Relaxed surfaces of Zr5B8InBi (P3m1)

Miller indices refer to the conventional cell with roughly a = 3.2 Å, c = 22.4 Å. A slab's termination, or an adsorbate's site, needn't be the most stable one. Unless it was free, the lattice is the bulk crystal's, which may come from another functional.

A (11-23) slab (56 B, 7 Bi, 7 In and 35 Zr atoms), relaxed in r2SCAN+rVV10 with the first 40 atoms held:
105
Lattice="5.5406 0 0 2.7703 22.8878 0 0 0 25.8488" pbc="T T F"
In 4.617 8.271 10.955
B 3.694 16.034 10.984
B 7.387 16.038 10.985
Zr 5.541 2.106 11.269
Zr 5.541 17.765 11.355
B 1.847 3.832 11.639
B 3.694 3.841 11.641
Bi 4.617 11.521 11.652
B 3.694 19.488 11.724
B 7.387 19.485 11.724
Zr 5.541 5.488 11.994
Zr 5.541 21.209 12.093
Zr 2.77 14.039 12.192
B 0.923 0.048 12.464
B 4.617 0.045 12.463
In 1.847 7.935 12.519
B 4.617 15.703 12.548
B 6.464 15.699 12.548
Zr 2.77 1.77 12.833
Zr 2.77 17.43 12.919
B 0.923 3.506 13.205
B 4.617 3.497 13.203
Bi 1.847 11.186 13.216
B 4.617 19.15 13.288
B 6.464 19.152 13.288
Zr 2.77 5.152 13.558
Zr 2.77 20.874 13.657
Zr 5.541 13.704 13.756
B 4.617 22.597 14.027
B 6.464 22.601 14.027
In 4.617 7.6 14.083
B 3.694 15.363 14.111
B 7.387 15.367 14.112
Zr 5.541 1.435 14.397
Zr 5.541 17.095 14.483
B 1.847 3.162 14.767
B 3.694 3.171 14.769
Bi 4.617 10.85 14.78
B 3.694 18.817 14.852
B 7.387 18.815 14.851
Zr 5.53 15.399 7.44
In 4.496 9.209 7.945
Bi 4.668 12.529 7.851
B 3.667 16.724 7.933
B 7.433 16.726 7.94
B 1.991 1.027 8.04
B 3.551 1.029 8.039
Zr 5.551 2.835 8.176
Zr 5.545 18.484 8.218
B 1.873 4.501 8.613
B 3.669 4.511 8.605
Zr 5.539 6.029 8.723
B 3.636 20.133 8.725
B 7.45 20.135 8.723
Zr 5.542 21.8 8.909
Zr 2.797 14.77 9.038
B 0.896 0.729 9.294
B 4.643 0.731 9.295
In 1.729 8.653 9.395
B 4.631 16.422 9.439
B 6.46 16.406 9.434
Bi 1.816 11.925 9.571
Zr 2.77 2.501 9.735
Zr 2.771 18.103 9.776
B 0.909 4.175 10.092
B 4.63 4.164 10.085
B 4.622 19.824 10.177
B 6.462 19.821 10.177
Zr 2.762 5.853 10.379
Zr 2.771 21.549 10.518
Zr 5.523 14.361 10.584
B 1.856 0.368 10.893
B 3.685 0.37 10.893
Zr 5.559 4.831 15.164
Zr 5.541 20.525 15.18
Zr 2.742 13.366 15.4
B 3.695 22.262 15.591
B 7.385 22.262 15.592
In 1.801 7.349 15.741
B 6.447 15.041 15.675
B 4.618 15.054 15.675
Zr 2.77 1.071 16.001
Zr 2.767 16.761 16.097
B 0.914 2.794 16.308
B 4.622 2.79 16.306
B 4.627 18.489 16.402
B 6.451 18.488 16.401
Zr 2.761 4.466 16.712
Bi 1.943 10.429 16.76
Zr 2.771 20.247 16.765
Zr 5.533 13.206 17.062
B 4.659 21.842 17.065
B 6.423 21.843 17.066
In 4.56 7.045 17.25
B 1.863 14.728 17.172
B 3.661 14.718 17.17
Zr 5.546 0.738 17.526
Zr 5.538 16.436 17.627
B 1.874 2.488 17.804
B 3.666 2.492 17.805
B 3.644 18.253 17.879
B 7.436 18.257 17.881
Bi 4.729 10.084 18.172
Zr 5.52 3.864 18.258
Zr 5.541 19.813 18.252
